Relaxed surfaces of Dy2O3 (C2/m)

Miller indices refer to the conventional cell with roughly a = 13.9 Å, b = 3.5 Å, c = 8.6 Å, beta = 100.1°. A slab's termination, or an adsorbate's site, needn't be the most stable one. Unless it was free, the lattice is the bulk crystal's, which may come from another functional.

A (40-1) slab (24 Dy and 36 O atoms), relaxed in r2SCAN:
60
Lattice="3.4855 0 0 1.7428 17.3812 0 0 0 28.604" pbc="T T F"
O 3.486 5.025 7.84
Dy 1.743 15.655 8.127
O 3.486 16.834 8.123
Dy 1.743 6.273 8.258
O 1.743 10.816 8.567
O 1.743 13.657 8.855
Dy 3.486 12.033 9.134
O 3.486 7.642 9.208
Dy 3.486 3.625 9.59
O 1.743 2.324 9.819
Dy 1.743 9.213 10.046
O 1.743 5.248 10.086
O 1.743 16.217 10.16
Dy 1.743 0.179 10.386
O 3.486 10.35 10.789
O 3.486 13.049 11.113
Dy 3.486 6.306 11.397
Dy 1.743 14.331 11.395
O 1.743 7.65 11.703
O 3.486 1.126 11.778
O 3.486 3.984 11.883
Dy 1.743 2.702 12.497
O 3.486 15.827 12.501
Dy 3.486 11.455 12.794
O 1.743 13.204 13.336
O 1.743 10.236 13.406
Dy 1.743 17.094 13.548
O 3.486 6.63 13.572
Dy 1.743 8.049 13.919
O 1.743 1.013 14.126
O 1.743 3.728 14.478
Dy 3.486 14.073 14.685
O 1.743 15.492 15.032
Dy 3.486 5.028 15.056
O 3.486 11.886 15.198
O 3.486 8.918 15.268
Dy 1.743 10.667 15.81
Dy 1.743 2.039 16.107
O 1.743 6.295 16.103
O 3.486 0.757 16.721
O 3.486 3.616 16.826
O 3.486 14.472 16.901
Dy 3.486 7.791 17.209
Dy 1.743 15.817 17.207
O 1.743 9.073 17.491
O 1.743 11.773 17.815
Dy 1.743 4.562 18.218
O 3.486 5.905 18.444
O 3.486 16.874 18.518
Dy 3.486 12.909 18.558
O 1.743 2.417 18.785
Dy 3.486 1.117 19.014
O 1.743 14.48 19.396
Dy 1.743 10.089 19.47
O 3.486 8.466 19.749
O 3.486 11.306 20.037
Dy 3.486 15.849 20.346
O 1.743 5.288 20.481
Dy 3.486 6.468 20.477
O 1.743 17.097 20.764
